Relaxed structures: Ti3N

In Ti3N, one Ti atom in 24 was replaced by V or Sn. All runs used one cell of 32 atoms, in which the atoms and the lattice relaxed.

Ti3N (R-3c), relaxed in N12 (VASP):
{"group": "R-3c", "cell": {"a": 5.06, "c": 14.385}, "sites": [["N", "6b", 0, 0, 0], ["Ti", "18e", 0, 0.3422, 0.75]]}

Ti3N (R-3c), relaxed in HSE06 (our DFT code):
{"group": "R-3c", "cell": {"a": 5.104, "c": 14.426}, "sites": [["N", "6b", 0, 0, 0], ["Ti", "18e", 0, 0.347, 0.25]]}

V substituting for Ti in Ti3N (R-3c), 1 in 24, relaxed in r2SCAN (our DFT code):
32
Lattice="-5.1289 -2.954 4.8216 5.1289 -2.954 4.8216 0 5.8906 4.8108" pbc="T T T"
N 2.555 -1.462 2.409
Ti 0.883 -1.522 3.624
Ti -1.772 -0.023 3.638
Ti 0.883 1.533 3.618
N -0.007 -2.935 4.834
N -2.574 1.453 4.818
Ti -3.444 -2.983 6.015
Ti 1.676 -3 6.04
V -0.71 -1.481 6.024
Ti 4.344 -1.481 6.024
Ti -3.444 0.02 6.034
Ti 1.676 0.037 6.009
Ti -0.886 1.391 6.007
Ti 1.777 2.948 6.018
Ti -0.886 4.469 6.019
N -0.007 -0.028 7.214
N 5.123 -0.007 7.227
N -2.562 4.41 7.224
Ti 0.883 -4.496 8.43
Ti -1.772 -2.939 8.41
Ti 0.883 -1.441 8.424
Ti -1.682 -0.072 8.415
Ti 3.441 -0.072 8.429
Ti -4.34 1.464 8.43
Ti 0.768 1.464 8.43
Ti -1.682 3 8.444
Ti 3.441 3 8.43
N -2.562 -1.483 9.635
N 5.123 2.935 9.632
Ti -0.886 -1.541 10.84
Ti 1.777 -0.021 10.841
Ti -0.886 1.537 10.852

V substituting for Ti in Ti3N (R-3c), 1 in 24, relaxed in PBEsol (our DFT code):
32
Lattice="-5.0834 -2.9288 4.7889 5.0834 -2.9288 4.7889 0 5.8381 4.7768" pbc="T T T"
N -2.54 -1.466 2.396
N 2.532 -1.453 2.394
Ti 0.87 -1.503 3.6
Ti -1.748 -0.023 3.613
Ti 0.872 1.513 3.593
N -0.006 -2.909 4.802
Ti -3.407 -2.952 5.976
Ti 1.667 -2.969 5.997
V -0.715 -1.469 5.983
Ti 4.298 -1.469 5.983
Ti -3.407 0.014 5.99
Ti 1.667 0.03 5.97
Ti -0.876 1.382 5.966
Ti 1.752 2.921 5.976
Ti -0.874 4.422 5.978
N -0.006 -0.03 7.164
N 5.079 -0.008 7.176
Ti 0.872 -4.451 8.374
Ti -1.748 -2.916 8.353
Ti 0.87 -1.436 8.366
Ti -1.673 -0.067 8.356
Ti 3.408 -0.065 8.37
Ti -4.294 1.45 8.372
Ti 0.764 1.45 8.372
Ti -1.673 2.967 8.387
Ti 3.408 2.965 8.373
N -2.54 -1.473 9.57
N 2.532 -1.486 9.572
N 5.079 2.907 9.567
Ti -0.874 -1.523 10.765
Ti 1.752 -0.021 10.767
Ti -0.876 1.517 10.777

V substituting for Ti in Ti3N (R-3c), 1 in 24, relaxed in N12 (VASP):
32
Lattice="-5.0572 -2.914 4.7912 5.0572 -2.914 4.7912 0 5.8082 4.779" pbc="T T T"
N 0.001 -0.002 0.002
N -2.529 -1.456 2.396
N 2.521 -1.451 2.397
Ti 0.858 -1.486 3.597
Ti -1.729 -0.019 3.611
Ti 0.858 1.49 3.594
N -0.008 -2.892 4.804
N 2.528 1.446 4.785
Ti -3.376 -2.929 5.983
Ti 1.664 -2.942 5.995
V -0.735 -1.462 5.986
Ti 4.266 -1.462 5.986
Ti -3.376 0.005 5.989
Ti 1.664 0.018 5.977
Ti -0.864 1.389 5.973
Ti 1.731 2.903 5.979
Ti -0.86 4.389 5.983
N -0.008 -0.032 7.168
Ti 0.858 -4.414 8.378
Ti -1.729 -2.905 8.361
Ti 0.858 -1.438 8.375
Ti -1.672 -0.057 8.364
Ti 3.383 -0.051 8.371
Ti -4.259 1.442 8.375
Ti 0.775 1.442 8.375
Ti -1.672 2.941 8.386
Ti 3.383 2.936 8.38
N 2.521 -1.473 9.575
Ti -0.86 -1.504 10.768
Ti 1.731 -0.019 10.772
Ti -0.864 1.496 10.778
N 0.001 -2.922 11.97

V substituting for Ti in Ti3N (R-3c), 1 in 24, relaxed in HSE06 (our DFT code):
32
Lattice="-5.1004 -2.9367 4.803 5.1004 -2.9367 4.803 0 5.8573 4.793" pbc="T T T"
Ti 0.88 -1.516 3.609
Ti -1.768 -0.022 3.623
Ti 0.882 1.529 3.605
N -0.01 -2.917 4.815
N -2.558 1.442 4.801
Ti -3.429 -2.969 5.99
Ti 1.661 -2.984 6.017
V -0.692 -1.472 6.001
Ti 4.324 -1.472 6.001
Ti -3.429 0.024 6.012
Ti 1.661 0.039 5.985
Ti -0.88 1.387 5.984
Ti 1.771 2.933 5.996
Ti -0.885 4.448 5.996
N -2.558 -4.387 7.201
N -0.01 -0.027 7.188
N 5.093 -0.008 7.201
N -2.547 4.385 7.197
Ti 0.882 -4.474 8.397
Ti -1.768 -2.923 8.38
Ti 0.88 -1.428 8.394
Ti -1.672 -0.074 8.385
Ti 3.424 -0.074 8.398
Ti -4.318 1.456 8.398
Ti 0.762 1.456 8.398
Ti -1.672 2.986 8.411
Ti 3.424 2.986 8.397
N -2.547 -1.472 9.599
N 5.093 2.921 9.594
Ti -0.885 -1.536 10.799
Ti 1.771 -0.021 10.8
Ti -0.88 1.526 10.811

Sn substituting for Ti in Ti3N (R-3c), 1 in 24, relaxed in r2SCAN (our DFT code):
32
Lattice="-5.1069 -2.9871 4.8208 5.1069 -2.9871 4.8208 0 6.03 4.8547" pbc="T T T"
Ti 0.88 -1.598 3.64
Ti -1.737 -0.028 3.619
Ti 0.882 1.609 3.616
N 5.079 -2.985 4.828
N -2.561 1.468 4.837
N 2.521 1.531 4.838
Ti -3.474 -3.074 6.006
Sn -0.978 -1.48 6.034
Ti 4.271 -1.48 6.034
Ti 1.628 0.077 5.986
Ti -0.868 1.5 6.03
Ti 1.789 3.067 6.029
Ti -0.928 4.598 6.027
Ti 1.628 -3.036 6.083
Ti -3.474 0.115 6.063
N -2.561 -4.427 7.232
N 5.079 0.026 7.241
N 0.044 0.308 7.382
Ti 0.88 -1.361 8.429
Ti -1.658 3.098 8.433
Ti 3.455 3.183 8.443
Ti 0.882 -4.568 8.453
Ti -1.737 -2.931 8.45
Ti 3.455 -0.112 8.481
Ti -1.658 -0.027 8.491
Ti -4.327 1.535 8.462
Ti 1.143 1.535 8.462
N 0.044 2.763 9.542
Ti -0.928 -1.527 10.896
Ti 1.789 0.004 10.894
Ti -0.868 1.571 10.894
N 2.521 1.54 12.086

Sn substituting for Ti in Ti3N (R-3c), 1 in 24, relaxed in PBEsol (our DFT code):
32
Lattice="-5.0654 -2.9561 4.787 5.0654 -2.9561 4.787 0 5.9752 4.8255" pbc="T T T"
Ti 0.872 -1.568 3.614
Ti -1.726 -0.025 3.598
Ti 0.872 1.582 3.59
N 5.042 -2.954 4.795
N -2.54 1.467 4.805
N 2.501 1.518 4.809
Ti -3.441 -3.034 5.968
Ti 1.616 -2.997 6.032
Sn -0.964 -1.462 5.993
Ti 4.239 -1.462 5.993
Ti -3.441 0.109 6.018
Ti 1.616 0.073 5.954
Ti -0.865 1.495 5.994
Ti 1.764 3.034 5.993
Ti -0.914 4.55 5.993
N -2.54 -4.391 7.181
N 5.042 0.03 7.192
N 0.048 0.28 7.324
Ti 0.872 -4.506 8.396
Ti -1.726 -2.899 8.389
Ti 0.872 -1.357 8.373
Ti 3.426 -0.093 8.421
Ti -1.641 -0.01 8.437
Ti -4.292 1.525 8.406
Ti 1.123 1.525 8.406
Ti -1.641 3.06 8.376
Ti 3.426 3.143 8.391
N 0.048 2.77 9.489
Ti -0.914 -1.5 10.819
Ti 1.764 0.016 10.819
Ti -0.865 1.555 10.818
N 2.501 1.533 12.004

Sn substituting for Ti in Ti3N (R-3c), 1 in 24, relaxed in N12 (VASP):
32
Lattice="-5.0357 -2.948 4.7903 5.0357 -2.948 4.7903 0 5.9512 4.8241" pbc="T T T"
Ti 0.868 -1.547 3.622
Ti -1.689 -0.033 3.613
Ti 0.868 1.566 3.584
N 5.021 -2.943 4.8
N -2.525 1.475 4.806
N 2.492 1.508 4.806
Ti -3.416 -3.025 5.984
Ti 1.613 -2.979 6.035
Sn -0.968 -1.46 5.996
Ti 4.192 -1.46 5.996
Ti -3.416 0.104 6.009
Ti 1.613 0.058 5.957
Ti -0.864 1.492 6.008
Ti 1.72 3.006 5.996
Ti -0.912 4.528 5.981
N -2.525 -4.395 7.186
N 5.021 0.023 7.193
N 0.052 0.254 7.312
Ti 0.868 -4.486 8.408
Ti -1.689 -2.887 8.38
Ti 0.868 -1.374 8.371
Ti 3.405 -0.08 8.42
Ti -1.623 0.005 8.44
Ti -4.251 1.515 8.408
Ti 1.082 1.515 8.408
Ti -1.623 3.026 8.376
Ti 3.405 3.111 8.397
N 0.052 2.777 9.505
Ti -0.912 -1.497 10.836
Ti 1.72 0.025 10.82
Ti -0.864 1.539 10.808
N 2.492 1.522 12.011

Sn substituting for Ti in Ti3N (R-3c), 1 in 24, relaxed in HSE06 (our DFT code):
32
Lattice="-5.0805 -2.9728 4.802 5.0805 -2.9728 4.802 0 5.9974 4.8335" pbc="T T T"
Ti 0.877 -1.6 3.625
Ti -1.734 -0.024 3.593
Ti 0.879 1.605 3.605
N 5.052 -2.968 4.81
N -2.548 1.455 4.814
N 2.508 1.527 4.819
Ti -3.456 -3.071 5.98
Sn -0.98 -1.473 6.01
Ti 4.253 -1.473 6.01
Ti -3.456 0.124 6.041
Ti 1.624 0.083 5.956
Ti -0.86 1.482 5.999
Ti 1.787 3.051 6.005
Ti -0.92 4.577 6.002
Ti 1.624 -3.03 6.065
N -2.548 -4.402 7.207
N 5.052 0.021 7.211
N 0.041 0.316 7.35
Ti 0.879 -4.552 8.416
Ti -1.734 -2.923 8.428
Ti 0.877 -1.347 8.396
Ti 3.438 -0.112 8.45
Ti -4.306 1.525 8.427
Ti 1.133 1.525 8.427
Ti -1.656 3.084 8.399
Ti 3.438 3.163 8.405
Ti -1.656 -0.034 8.455
N 0.041 2.734 9.504
Ti 1.787 -0.001 10.85
Ti -0.92 -1.527 10.852
Ti -0.86 1.569 10.855
N 2.508 1.523 12.036
